Relaxed structures from a DFT study of interstitial K at the 90° Shockley partial in Si (Fd-3m)

They can include metastable forms and reference structures, such as a clean host or a free molecule. Learned potentials proposed many of the starting structures, and made any amorphous part.

The defect in the dipole's cell (KSi576, net moment 0.9 μB), relaxed in r2SCAN:
577
Lattice="18.8602 -18.9094 0.0129 21.0645 18.9094 -0.0214 0 0 15.3992" pbc="T T T"
Si 19.663 -16.149 0.009
Si 21.847 -15.345 0.014
Si 15.08 -12.99 0.007
Si 21.747 -12.988 0.01
Si 17.301 -12.199 0.012
Si 23.931 -12.159 0.01
Si 10.549 -9.853 0.009
Si 17.262 -9.835 0.009
Si 23.9 -9.817 0.007
Si 19.486 -9.053 0.009
Si 19.509 -6.694 0.009
Si 26.122 -6.695 0.001
Si 8.263 -5.882 0.008
Si 15.066 -5.896 0.003
Si 21.734 -5.905 0.006
Si 28.337 -5.929 0.024
Si 28.378 -3.582 0.031
Si 15.164 -3.532 0.003
Si 21.828 -3.548 0.006
Si 3.689 -2.758 0.018
Si 17.432 -2.757 0.003
Si 17.732 -0.41 0.01
Si 1.107 0.399 0.023
Si 20.26 2.745 0.004
Si 7.349 2.791 0
Si 13.751 2.892 0.017
Si 22.506 3.546 0.002
Si 15.96 3.602 0.007
Si 36.244 3.555 -0.004
Si 16.021 5.938 0.011
Si 22.621 5.903 0.002
Si 29.349 5.872 0
Si 18.232 6.707 0.004
Si 24.863 6.682 0.003
Si 24.897 9.048 0.001
Si 11.645 9.062 -0.008
Si 18.253 9.053 0.006
Si 13.85 9.826 0.029
Si 20.462 9.844 -0.002
Si 27.131 9.832 0.011
Si 20.43 12.198 -0.005
Si 27.108 12.207 0
Si 16.023 12.933 -0.009
Si 22.637 12.992 -0.006
Si 22.547 15.351 -0.009
Si 18.108 16.129 -0.006
Si 3.367 -0.398 0.077
Si 7.638 0.428 0.07
Si 13.825 12.161 0.064
Si 30.596 -2.84 0.172
Si 13.352 0.61 0.262
Si 31.133 -0.592 0.702
Si 11.141 0.617 1.255
Si 33.423 -0.623 1.673
Si 11.721 -3.426 1.804
Si 10.585 2.868 1.759
Si 16.364 -16.143 1.921
Si 18.558 -15.339 1.934
Si 18.434 -12.984 1.934
Si 25.03 -12.958 1.922
Si 13.913 -12.239 1.93
Si 20.639 -12.196 1.934
Si 13.898 -9.85 1.926
Si 20.596 -9.842 1.931
Si 27.187 -9.818 1.907
Si 16.136 -9.056 1.936
Si 29.406 -9.094 1.927
Si 9.431 -9.039 1.94
Si 22.802 -9.046 1.933
Si 29.396 -6.774 1.936
Si 16.163 -6.683 1.939
Si 22.817 -6.699 1.931
Si 9.438 -6.636 1.928
Si 18.407 -5.907 1.935
Si 25.03 -5.923 1.925
Si 11.687 -5.824 1.867
Si 25.095 -3.576 1.925
Si 4.841 -3.534 1.948
Si 18.506 -3.545 1.938
Si 33.754 -2.919 1.936
Si 20.751 -2.753 1.929
Si 14.055 -2.703 1.907
Si 27.452 -0.479 1.854
Si 21.025 -0.402 1.91
Si 23.286 0.393 1.858
Si 37.752 0.406 1.901
Si 23.611 2.739 1.916
Si 30.239 2.72 1.925
Si 4.087 2.761 1.932
Si 16.973 2.752 1.937
Si 32.753 3.449 1.874
Si 19.197 3.544 1.933
Si 25.899 3.495 1.911
Si 6.237 3.609 1.904
Si 12.719 3.729 1.921
Si 32.729 5.844 1.908
Si 19.303 5.898 1.929
Si 25.987 5.87 1.918
Si 12.74 6.037 1.931
Si 14.955 6.738 1.936
Si 21.526 6.696 1.927
Si 8.348 6.769 1.861
Si 28.268 9.033 1.936
Si 14.957 9.067 1.948
Si 21.561 9.055 1.926
Si 17.157 9.845 1.931
Si 23.785 9.846 1.925
Si 17.122 12.187 1.93
Si 23.762 12.21 1.923
Si 19.318 12.978 1.921
Si 25.984 13.009 1.925
Si 19.228 15.326 1.909
Si 21.41 16.139 1.914
Si 21.114 18.5 1.917
Si 31.59 -6.007 2.029
Si 27.31 -2.828 1.953
Si 7.064 -2.705 1.955
Si 14.532 -0.376 2.007
Si 4.492 0.415 2
Si 16.747 0.399 1.96
Si 28.245 6.635 1.957
Si 31.566 -3.679 2.103
Si 6.803 -0.339 2.106
Si 29.591 0.321 2.229
Si 11.24 -0.343 3.461
Si 34.473 0.316 3.719
K 31.838 1.171 3.652
Si 9.476 3.685 3.694
Si 26.087 -9.072 3.839
Si 12.777 -9.03 3.844
Si 12.792 -6.632 3.823
Si 24.048 -2.764 3.85
Si 10.662 -2.649 3.752
Si 36.71 -0.451 3.808
Si 24.243 -0.409 3.824
Si 1.118 0.404 3.848
Si 26.45 0.369 3.781
Si 13.693 2.781 3.827
Si 34.14 2.772 3.794
Si 22.52 3.541 3.843
Si 36.325 3.584 3.831
Si 22.632 5.903 3.846
Si 9.455 6.01 3.764
Si 24.877 6.685 3.842
Si 24.915 9.06 3.844
Si 20.421 12.19 3.85
Si 27.151 12.254 3.845
Si 22.627 12.983 3.846
Si 22.528 15.339 3.842
Si 18.139 16.108 3.846
Si 19.663 -16.146 3.868
Si 21.846 -15.341 3.869
Si 15.091 -12.973 3.854
Si 21.74 -12.991 3.861
Si 17.312 -12.193 3.858
Si 23.932 -12.194 3.857
Si 10.549 -9.867 3.86
Si 23.887 -9.852 3.855
Si 17.27 -9.835 3.857
Si 19.492 -9.054 3.857
Si 19.513 -6.698 3.856
Si 26.078 -6.746 3.851
Si 28.295 -6.048 3.856
Si 15.051 -5.871 3.862
Si 21.734 -5.906 3.855
Si 8.326 -5.803 3.862
Si 28.301 -3.741 3.869
Si 21.826 -3.553 3.851
Si 34.832 -3.615 3.888
Si 15.123 -3.496 3.869
Si 8.316 -3.388 3.853
Si 3.663 -2.767 3.864
Si 17.412 -2.745 3.866
Si 3.349 -0.406 3.87
Si 17.719 -0.398 3.921
Si 13.435 0.424 3.899
Si 19.984 0.395 3.872
Si 20.274 2.744 3.854
Si 26.964 2.693 3.873
Si 7.303 2.894 3.856
Si 15.909 3.552 3.857
Si 29.357 5.827 3.913
Si 15.999 5.904 3.859
Si 31.608 6.64 3.851
Si 18.214 6.686 3.852
Si 11.648 6.774 3.852
Si 18.242 9.036 3.852
Si 11.641 9.095 3.86
Si 13.859 9.819 3.881
Si 20.451 9.835 3.852
Si 27.152 9.863 3.853
Si 13.842 12.143 3.916
Si 16.026 12.951 3.867
Si 30.432 -2.869 4.034
Si 29.295 3.427 3.983
Si 7.713 0.604 4.123
Si 29.75 -0.652 4.564
Si 9.915 0.608 5.123
Si 27.586 -0.638 5.548
Si 10.453 2.852 5.626
Si 11.712 -3.435 5.737
Si 33.435 -0.445 5.743
Si 37.751 0.401 5.743
Si 8.362 6.75 5.714
Si 16.336 -16.152 5.803
Si 18.538 -15.351 5.798
Si 18.423 -12.993 5.79
Si 25.028 -12.943 5.796
Si 13.945 -12.206 5.782
Si 20.631 -12.206 5.788
Si 20.586 -9.852 5.786
Si 13.914 -9.83 5.768
Si 27.194 -9.827 5.76
Si 22.792 -9.063 5.78
Si 29.4 -9.064 5.795
Si 9.431 -9.045 5.786
Si 16.149 -9.049 5.78
Si 16.174 -6.683 5.777
Si 22.801 -6.719 5.782
Si 29.392 -6.741 5.804
Si 9.437 -6.645 5.783
Si 25.01 -5.954 5.778
Si 31.596 -5.995 5.846
Si 18.416 -5.908 5.781
Si 11.681 -5.832 5.761
Si 4.825 -3.551 5.78
Si 18.519 -3.552 5.779
Si 25.051 -3.623 5.782
Si 27.258 -2.925 5.779
Si 20.763 -2.755 5.78
Si 33.71 -2.805 5.79
Si 7.034 -2.709 5.769
Si 14.016 -2.697 5.817
Si 21.045 -0.407 5.793
Si 4.329 0.409 5.823
Si 16.587 0.406 5.844
Si 23.274 0.404 5.777
Si 16.96 2.747 5.784
Si 23.592 2.75 5.779
Si 4.09 2.773 5.783
Si 19.194 3.538 5.775
Si 25.861 3.53 5.777
Si 32.891 3.503 5.776
Si 6.246 3.631 5.8
Si 12.666 3.583 5.753
Si 12.708 5.929 5.762
Si 19.301 5.896 5.776
Si 25.974 5.895 5.776
Si 32.788 5.879 5.766
Si 14.921 6.695 5.784
Si 21.528 6.687 5.772
Si 28.227 6.67 5.806
Si 14.94 9.035 5.801
Si 21.561 9.047 5.774
Si 28.261 9.054 5.784
Si 17.149 9.813 5.778
Si 23.785 9.834 5.771
Si 17.126 12.154 5.777
Si 23.756 12.198 5.768
Si 19.315 12.975 5.777
Si 25.977 12.994 5.769
Si 19.234 15.329 5.781
Si 21.418 16.142 5.772
Si 21.142 18.508 5.76
Si 31.571 -3.668 5.903
Si 6.536 -0.374 5.882
Si 14.267 -0.336 5.945
Si 30.622 2.684 5.946
Si 31.154 0.305 6.271
Si 9.821 -0.372 7.308
Si 10.413 -2.681 7.594
Si 24.419 -0.414 7.646
Si 26.732 0.337 7.562
Si 34.519 0.368 7.63
Si 9.473 3.677 7.586
Si 9.447 5.999 7.641
Si 19.661 -16.148 7.724
Si 21.846 -15.345 7.721
Si 15.077 -12.995 7.713
Si 21.746 -12.989 7.714
Si 17.298 -12.201 7.715
Si 23.93 -12.16 7.712
Si 10.552 -9.864 7.711
Si 17.261 -9.837 7.711
Si 23.898 -9.819 7.708
Si 12.785 -9.052 7.695
Si 19.485 -9.053 7.711
Si 26.106 -9.039 7.686
Si 12.813 -6.668 7.673
Si 19.51 -6.694 7.711
Si 26.118 -6.7 7.702
Si 8.263 -5.882 7.707
Si 15.066 -5.898 7.704
Si 21.735 -5.905 7.709
Si 28.332 -5.936 7.726
Si 28.367 -3.592 7.738
Si 34.811 -3.642 7.693
Si 8.191 -3.509 7.697
Si 15.164 -3.533 7.703
Si 21.831 -3.547 7.71
Si 3.689 -2.757 7.721
Si 17.432 -2.758 7.704
Si 24.062 -2.756 7.705
Si 17.733 -0.41 7.712
Si 36.732 -0.418 7.672
Si 1.109 0.399 7.744
Si 19.965 0.398 7.695
Si 20.261 2.745 7.705
Si 27.007 2.695 7.664
Si 34.028 2.704 7.716
Si 7.349 2.791 7.7
Si 13.75 2.893 7.715
Si 22.507 3.546 7.704
Si 15.959 3.603 7.705
Si 36.237 3.551 7.707
Si 29.361 5.845 7.721
Si 16.02 5.939 7.709
Si 22.622 5.903 7.702
Si 31.612 6.643 7.694
Si 11.651 6.74 7.682
Si 18.231 6.708 7.702
Si 24.864 6.68 7.703
Si 24.898 9.046 7.701
Si 11.645 9.063 7.692
Si 18.252 9.054 7.706
Si 13.85 9.826 7.726
Si 20.461 9.844 7.7
Si 27.131 9.832 7.711
Si 20.429 12.198 7.702
Si 27.108 12.206 7.699
Si 16.022 12.934 7.693
Si 22.637 12.992 7.696
Si 22.547 15.351 7.697
Si 18.108 16.127 7.693
Si 3.368 -0.398 7.787
Si 7.638 0.428 7.77
Si 29.308 3.452 7.77
Si 13.824 12.161 7.76
Si 30.587 -2.875 7.876
Si 13.351 0.611 7.96
Si 31.128 -0.648 8.437
Si 11.14 0.617 8.953
Si 33.35 -0.616 9.389
Si 11.721 -3.426 9.503
Si 10.586 2.868 9.458
Si 16.334 -16.149 9.643
Si 18.535 -15.344 9.644
Si 18.428 -12.988 9.637
Si 25.031 -12.958 9.622
Si 13.899 -12.254 9.635
Si 20.635 -12.197 9.636
Si 13.893 -9.862 9.627
Si 20.596 -9.842 9.632
Si 27.187 -9.819 9.608
Si 16.131 -9.063 9.637
Si 29.405 -9.097 9.628
Si 9.432 -9.04 9.637
Si 22.804 -9.042 9.634
Si 29.396 -6.778 9.637
Si 16.161 -6.688 9.64
Si 22.825 -6.693 9.632
Si 9.438 -6.637 9.626
Si 18.405 -5.909 9.637
Si 25.04 -5.91 9.627
Si 11.686 -5.824 9.566
Si 25.122 -3.559 9.63
Si 4.841 -3.533 9.648
Si 18.506 -3.547 9.64
Si 33.747 -2.909 9.638
Si 20.752 -2.753 9.631
Si 14.054 -2.703 9.606
Si 21.029 -0.402 9.614
Si 27.592 -0.432 9.593
Si 23.293 0.392 9.567
Si 37.716 0.4 9.622
Si 23.615 2.739 9.617
Si 4.09 2.761 9.635
Si 16.969 2.753 9.635
Si 32.732 3.389 9.624
Si 19.193 3.545 9.63
Si 25.905 3.496 9.615
Si 6.239 3.609 9.605
Si 12.72 3.729 9.62
Si 32.723 5.803 9.616
Si 19.302 5.899 9.628
Si 25.989 5.871 9.618
Si 12.74 6.037 9.63
Si 14.955 6.739 9.634
Si 21.525 6.697 9.626
Si 8.348 6.768 9.562
Si 28.268 9.035 9.635
Si 14.956 9.067 9.647
Si 21.56 9.056 9.627
Si 17.156 9.845 9.631
Si 23.784 9.847 9.623
Si 17.12 12.187 9.632
Si 23.761 12.211 9.623
Si 19.312 12.985 9.625
Si 25.983 13.011 9.623
Si 19.216 15.336 9.62
Si 21.402 16.141 9.617
Si 21.09 18.5 9.628
Si 31.591 -6.02 9.73
Si 27.339 -2.789 9.663
Si 7.065 -2.705 9.655
Si 14.53 -0.376 9.706
Si 4.496 0.415 9.704
Si 16.743 0.4 9.658
Si 30.381 2.647 9.733
Si 28.247 6.639 9.659
Si 31.571 -3.698 9.808
Si 6.806 -0.338 9.808
Si 29.783 0.347 10.051
Si 11.24 -0.342 11.16
Si 34.257 0.336 11.395
Si 9.479 3.684 11.394
Si 26.089 -9.068 11.539
Si 12.776 -9.03 11.543
Si 12.791 -6.632 11.521
Si 24.057 -2.76 11.549
Si 10.663 -2.648 11.451
Si 24.273 -0.407 11.522
Si 36.572 -0.42 11.494
Si 1.113 0.404 11.546
Si 26.488 0.373 11.477
Si 33.988 2.704 11.519
Si 13.692 2.781 11.526
Si 22.513 3.543 11.537
Si 36.214 3.532 11.533
Si 22.63 5.904 11.544
Si 9.456 6.009 11.464
Si 31.607 6.64 11.547
Si 24.874 6.689 11.538
Si 24.913 9.063 11.542
Si 27.149 9.871 11.547
Si 20.418 12.192 11.549
Si 27.15 12.259 11.542
Si 22.625 12.984 11.546
Si 22.525 15.34 11.542
Si 18.11 16.142 11.543
Si 19.659 -16.147 11.567
Si 21.844 -15.341 11.568
Si 15.068 -13.011 11.554
Si 21.74 -12.991 11.56
Si 17.291 -12.214 11.559
Si 23.932 -12.193 11.556
Si 10.549 -9.867 11.558
Si 23.89 -9.85 11.555
Si 17.261 -9.85 11.556
Si 19.485 -9.062 11.556
Si 19.512 -6.703 11.555
Si 26.086 -6.741 11.551
Si 28.302 -6.04 11.557
Si 15.049 -5.872 11.561
Si 21.735 -5.906 11.555
Si 8.326 -5.802 11.56
Si 28.32 -3.732 11.568
Si 21.832 -3.553 11.551
Si 34.819 -3.617 11.589
Si 15.121 -3.496 11.568
Si 8.317 -3.388 11.552
Si 3.661 -2.767 11.564
Si 17.409 -2.745 11.564
Si 3.345 -0.406 11.569
Si 17.713 -0.398 11.619
Si 13.435 0.424 11.598
Si 19.976 0.396 11.567
Si 20.268 2.745 11.55
Si 26.977 2.698 11.572
Si 7.307 2.893 11.555
Si 15.908 3.553 11.556
Si 29.357 5.829 11.61
Si 15.998 5.905 11.559
Si 18.214 6.686 11.552
Si 11.649 6.772 11.552
Si 18.242 9.035 11.551
Si 11.641 9.092 11.56
Si 13.859 9.814 11.582
Si 20.449 9.836 11.551
Si 13.842 12.136 11.619
Si 16.021 12.951 11.567
Si 30.453 -2.866 11.738
Si 29.313 3.43 11.672
Si 7.717 0.604 11.823
Si 29.89 -0.615 12.257
Si 9.918 0.608 12.824
Si 27.666 -0.616 13.223
Si 10.455 2.852 13.327
Si 11.712 -3.434 13.436
Si 33.407 -0.434 13.423
Si 37.711 0.394 13.407
Si 8.362 6.75 13.413
Si 21.116 18.508 13.443
Si 16.313 -16.156 13.48
Si 18.52 -15.355 13.488
Si 18.419 -12.997 13.486
Si 25.029 -12.943 13.494
Si 13.942 -12.205 13.478
Si 20.628 -12.207 13.486
Si 20.586 -9.852 13.484
Si 13.914 -9.83 13.466
Si 27.195 -9.827 13.459
Si 22.794 -9.059 13.478
Si 29.401 -9.065 13.495
Si 9.429 -9.04 13.481
Si 16.148 -9.049 13.478
Si 16.174 -6.684 13.475
Si 22.808 -6.714 13.481
Si 29.394 -6.743 13.504
Si 9.437 -6.642 13.481
Si 18.415 -5.909 13.478
Si 25.018 -5.944 13.476
Si 11.681 -5.83 13.459
Si 4.826 -3.552 13.478
Si 18.517 -3.552 13.476
Si 25.071 -3.609 13.479
Si 27.282 -2.899 13.471
Si 20.761 -2.754 13.475
Si 33.701 -2.797 13.49
Si 7.035 -2.709 13.468
Si 14.016 -2.696 13.516
Si 21.039 -0.406 13.483
Si 4.332 0.408 13.517
Si 16.585 0.407 13.543
Si 23.265 0.406 13.457
Si 16.959 2.748 13.483
Si 4.094 2.773 13.478
Si 23.581 2.752 13.469
Si 19.192 3.538 13.474
Si 25.845 3.536 13.46
Si 32.855 3.515 13.469
Si 6.248 3.632 13.498
Si 12.667 3.583 13.454
Si 12.709 5.928 13.462
Si 19.301 5.897 13.476
Si 25.969 5.9 13.472
Si 32.785 5.887 13.465
Si 14.922 6.694 13.486
Si 21.527 6.688 13.471
Si 28.218 6.69 13.489
Si 14.94 9.034 13.503
Si 21.561 9.047 13.472
Si 28.257 9.067 13.476
Si 17.149 9.812 13.478
Si 23.785 9.834 13.47
Si 17.125 12.152 13.475
Si 23.756 12.198 13.467
Si 19.309 12.984 13.473
Si 25.977 12.994 13.468
Si 19.221 15.342 13.469
Si 21.409 16.144 13.468
Si 31.598 -5.999 13.55
Si 31.572 -3.674 13.609
Si 6.539 -0.374 13.579
Si 14.266 -0.335 13.645
Si 30.63 2.682 13.572
Si 31.222 0.375 13.899
Si 9.822 -0.372 15.008
Si 26.703 0.337 15.207
Si 10.413 -2.681 15.294
Si 24.398 -0.412 15.324
Si 34.532 0.379 15.291
Si 26.975 2.698 15.345
Si 9.473 3.677 15.286
Si 9.447 5.999 15.34
Si 12.785 -9.048 15.392
Si 26.108 -9.035 15.384
Si 12.813 -6.665 15.371
Si 34.811 -3.642 15.385
Si 8.191 -3.509 15.396
Si 24.058 -2.756 15.395
Si 36.739 -0.414 15.364
Si 19.964 0.399 15.39
Si 34.033 2.718 15.386
Si 29.257 3.49 15.352
Si 11.652 6.74 15.382
Si 31.606 6.66 15.382
